Relaxed structures: amorphous Si60Na33B7 oxide

A learned potential made each cell by melting and quenching, and DFT then relaxed it at 0 K.

A cell of the glass, with its volume free (B3Na13O59Si24), relaxed in r2SCAN+rVV10:
99
Lattice="11.2483 0 0 0 11.2483 0 0 0 11.2483" pbc="T T T"
O 1.346 1.994 0.052
O 6.308 9.349 0.075
O 3.768 2.89 0.189
O 1.335 9.839 0.335
Si 7.76 8.774 0.455
O 3.752 8.875 0.516
O 3.342 0.314 0.641
O 6.568 4.666 0.649
O 7.606 7.197 0.623
Si 8.508 1.215 0.737
O 9.157 2.699 0.748
O 6.976 1.255 1.026
Si 2.7 1.801 0.961
O 0.097 4.151 1.067
Si 2.746 10.059 1.135
Na 0.849 6.753 1.242
O 9.09 5.322 1.338
Si 7.483 5.725 1.331
Si 9.811 3.905 1.549
O 9.483 0.395 1.847
O 8.33 9.535 1.754
Na 5.783 2.965 2.023
B 9.238 10.393 2.296
O 2.389 2.057 2.481
O 2.564 10.017 2.676
O 7.101 5.946 2.923
O 9.853 3.474 3.112
Na 0.179 1.369 3.174
O 1.035 7.016 3.548
O 9.887 9.957 3.456
Na 3.53 0.474 3.705
Na 1.083 9.181 4.032
O 4.921 2.367 4.067
O 8.155 8.001 4.195
O 0.52 4.814 4.332
Si 7.855 6.432 4.251
O 7.522 10.531 4.349
Si 10.217 4.384 4.413
Na 2.444 3.148 4.506
O 9.278 5.702 4.484
B 1.103 6.099 4.467
Si 8.74 9.46 4.523
O 4.917 10.299 4.973
O 0.464 2.005 5.34
O 3.654 8.006 5.425
O 2.284 10.388 5.537
Si 6.389 10.716 5.504
Si 5.396 2.311 5.558
O 6.954 6.088 5.562
O 9.877 3.528 5.722
O 4.342 5.48 5.668
O 1.787 6.171 5.732
Si 3.629 9.61 5.764
O 6.392 1.038 5.952
O 9.363 9.509 6.006
O 6.201 3.643 6.123
Si 3.27 6.623 6.136
B 10.874 2.621 6.17
Si 5.816 5.194 6.284
O 4.076 2.165 6.541
O 6.862 9.745 6.713
Na 1.124 0.536 6.952
Na 8.673 5.684 7.178
Si 8.33 9.263 7.299
O 4.087 9.608 7.326
O 10.866 2.482 7.544
O 3.377 6.623 7.807
O 5.809 5.68 7.864
O 8.453 7.829 7.898
Na 7.606 1.511 7.951
Si 4.074 1.925 8.163
O 10.55 5.167 8.257
O 8.676 10.526 8.318
O 3.09 0.606 8.368
O 8.506 3.482 8.509
Si 10.092 3.65 8.509
Si 3.424 10.29 8.604
Na 1.199 6.141 8.687
O 3.154 3.13 8.781
Si 4.635 6.295 8.831
O 5.488 1.87 8.869
O 2.105 9.488 9.053
Na 9.69 6.971 9.577
O 10.958 10.229 9.588
O 5.033 7.584 9.715
O 4.597 10.191 9.713
Si 9.375 10.427 9.775
O 10.755 3.182 9.939
Na 6.756 3.708 9.868
O 4.288 5.154 9.937
Si 0.894 9.226 10.141
Si 3.323 3.881 10.196
O 0.506 7.692 10.252
O 1.836 4.487 10.511
O 8.841 9.078 10.537
O 8.91 0.509 10.553
Si 4.911 8.908 10.648
Na 5.452 0.715 10.832
Si 0.661 3.421 10.967

A cell of the glass, with its volume free (B2Na14O60Si25), relaxed in r2SCAN+rVV10:
101
Lattice="11.1149 0 0 0 11.1149 0 0 0 11.1149" pbc="T T T"
O 3.539 1.533 0.143
O 6.138 0.917 0.193
O 1.871 10.572 0.197
Si 7.791 0.881 0.263
Si 5.05 2.083 0.361
O 5.059 9.105 0.431
Na 0.065 7.293 0.513
Na 10.209 10.379 0.926
Si 2.715 0.472 1.1
O 9.089 4.052 1.318
Na 1.599 5.654 1.625
O 8.242 0.767 1.826
O 5.089 2.802 1.799
O 1.596 1.344 1.902
O 2.093 7.814 1.914
Si 4.967 9.66 1.904
O 3.805 10.853 2.037
O 10.706 5.865 2.336
O 2.355 3.819 2.575
Si 10.004 4.478 2.606
O 8.967 9.468 2.622
O 6.322 10.259 2.57
Si 7.888 10.589 2.834
Si 1.341 2.58 2.918
O 10.962 3.159 2.85
O 4.568 8.432 2.922
O 6.538 4.483 3.074
O 3.605 6.01 3.117
Si 3.16 7.609 3.057
Si 5.54 3.231 3.291
Na 10.055 7.725 3.423
O 9.013 4.566 3.905
Si 3.025 4.673 3.874
O 6.268 2.012 4.048
O 4.312 3.714 4.225
Si 7.516 5.068 4.217
O 7.252 6.659 4.342
O 7.923 0.022 4.419
O 1.731 2.054 4.39
O 2.802 7.979 4.615
O 2.24 10.575 4.693
O 0.276 8.728 4.844
O 2.023 4.944 5.041
Si 6.995 1.113 5.167
Si 1.743 9.084 5.196
Na 5.107 7.596 5.271
Si 1.997 0.863 5.429
B 7.974 7.267 5.433
O 9.267 7.227 5.512
Na 9.542 9.635 5.65
O 7.06 4.436 5.658
Na 0.326 6.424 5.763
O 5.871 0.413 6.12
O 7.948 2.02 6.153
O 3.337 1.274 6.282
O 0.749 0.88 6.432
O 7.105 7.873 6.366
Si 7.75 3.522 6.78
Na 2.523 3.699 6.814
O 2.023 9.087 6.811
Si 4.568 0.583 7.08
O 9.141 4.175 7.283
O 9.828 10.734 7.605
O 4.092 7.609 7.65
O 4.219 10.254 7.723
Si 0.001 0.495 7.823
O 5.913 6.085 7.915
Si 7 7.296 7.921
Si 3.219 8.932 7.874
O 6.869 3.28 8.124
O 4.338 4.239 8.098
O 2.511 5.797 8.128
O 8.49 6.615 8.203
O 4.934 1.595 8.299
O 10.975 5.762 8.308
Si 9.407 5.335 8.411
Si 4.262 6.034 8.444
Na 8.408 1.109 8.524
O 10.69 1.925 8.56
Si 5.345 3.145 8.674
O 1.141 11.061 8.846
O 1.231 3.628 8.893
O 6.875 8.424 9.009
Si 1.281 5.329 9.059
Na 9.115 9.175 9.148
B 0.21 2.832 9.363
O 2.542 8.969 9.355
Na 5.893 10.168 9.813
O 9.044 4.718 9.874
Si 1.294 9.878 9.945
O 4.359 6.174 10.037
O 5.29 3.199 10.313
O 11.099 9.085 10.333
O 8.305 10.843 10.442
O 10.836 3.021 10.648
O 1.378 5.729 10.584
O 8.251 2.321 10.718
Na 6.145 7.27 10.842
Si 9.306 3.529 10.945
Na 3.342 4.404 10.902
Na 3.233 7.755 11.069

A cell of the glass, with its volume free (B3Na13O59Si24), relaxed in r2SCAN+rVV10:
99
Lattice="11.2159 0 0 0 11.2159 0 0 0 11.2159" pbc="T T T"
O 0.283 0.685 0.043
Na 2.757 0.689 0.043
Si 11.095 2.255 0.09
Na 0.896 8.126 0.064
Si 10.592 10.513 0.146
O 1.225 3.133 0.314
O 4.298 9.012 0.335
O 0.989 5.66 0.385
O 9.118 11.001 0.71
O 5.847 5.552 0.81
Si 4.278 5.892 0.871
O 3.292 4.632 1.059
Si 7.148 6.565 1.123
O 10.048 2.631 1.263
Si 1.66 4.38 1.267
O 0.056 9.657 1.404
O 6.453 7.993 1.527
Si 4.92 8.424 1.746
O 3.157 1.431 1.957
O 4.039 7.046 2.032
O 8.143 5.956 2.169
O 6.889 10.884 2.175
Si 8.506 10.988 2.208
Na 10.323 5.456 2.299
O 1.203 4.497 2.751
Si 10.03 2.266 2.865
Si 10.782 9.189 2.9
O 4.79 9.488 2.936
O 9.235 9.786 3.046
O 8.813 1.145 3.05
O 0.201 1.401 3.078
Na 7.487 4.053 3.112
O 10.869 7.65 3.218
Si 5.854 10.647 3.404
Si 3.522 1.453 3.452
Na 3.144 5.337 3.646
O 9.711 3.528 3.743
O 4.953 0.692 3.855
O 5.392 4.58 3.854
O 0.542 10.049 3.912
Na 8.862 7.034 4.107
Si 0.839 0.404 4.173
O 3.71 2.911 4.186
O 2.42 0.638 4.428
B 4.904 3.552 4.513
O 6.709 10.289 4.717
Na 0.296 4.413 4.904
O 6.996 7.602 4.974
Na 8.8 0.183 5.512
O 0 0.768 5.526
Na 0.49 7.487 5.452
Na 6.204 5.732 5.639
O 2.117 5.846 5.563
O 5.519 3.138 5.733
Si 7.088 8.975 5.735
O 9.943 5.961 5.935
Na 4.252 10.894 5.948
O 8.404 9.427 6.494
O 5.686 9.077 6.671
Si 2.989 5.694 6.855
O 4.342 6.677 6.903
Si 0.351 0.637 7.102
Si 4.676 3.022 7.106
O 3.532 4.174 7.149
O 7.721 4.68 7.108
O 3.159 9.053 7.106
Si 9.29 5.287 7.184
O 4.076 1.522 7.279
Si 4.545 8.239 7.389
O 0.72 10.323 7.427
O 1.512 1.654 7.538
O 10.13 3.922 7.672
O 10.174 1.136 7.756
O 0.961 8.026 7.848
Na 9.772 8.863 8.187
Si 1.945 9.46 8.203
O 5.681 3.418 8.326
O 2.144 5.959 8.261
Si 2.859 1.266 8.414
O 8.123 2.406 8.436
Si 7.24 3.761 8.396
Si 9.747 2.531 8.452
O 9.112 6.317 8.498
B 1.167 6.882 8.548
O 2.726 10.896 8.774
O 4.892 8.248 8.985
O 3.119 2.176 9.645
O 0.309 6.592 9.576
Na 3.064 4.317 9.711
O 2.41 8.661 9.698
O 7.626 4.564 9.752
O 10.408 2.645 9.903
Si 8.634 5.815 9.974
O 10.683 9.611 10.091
Si 3.867 8.172 10.218
B 0.033 5.778 10.629
O 3.788 6.595 10.682
O 9.974 5.342 10.823
O 7.862 6.889 10.879
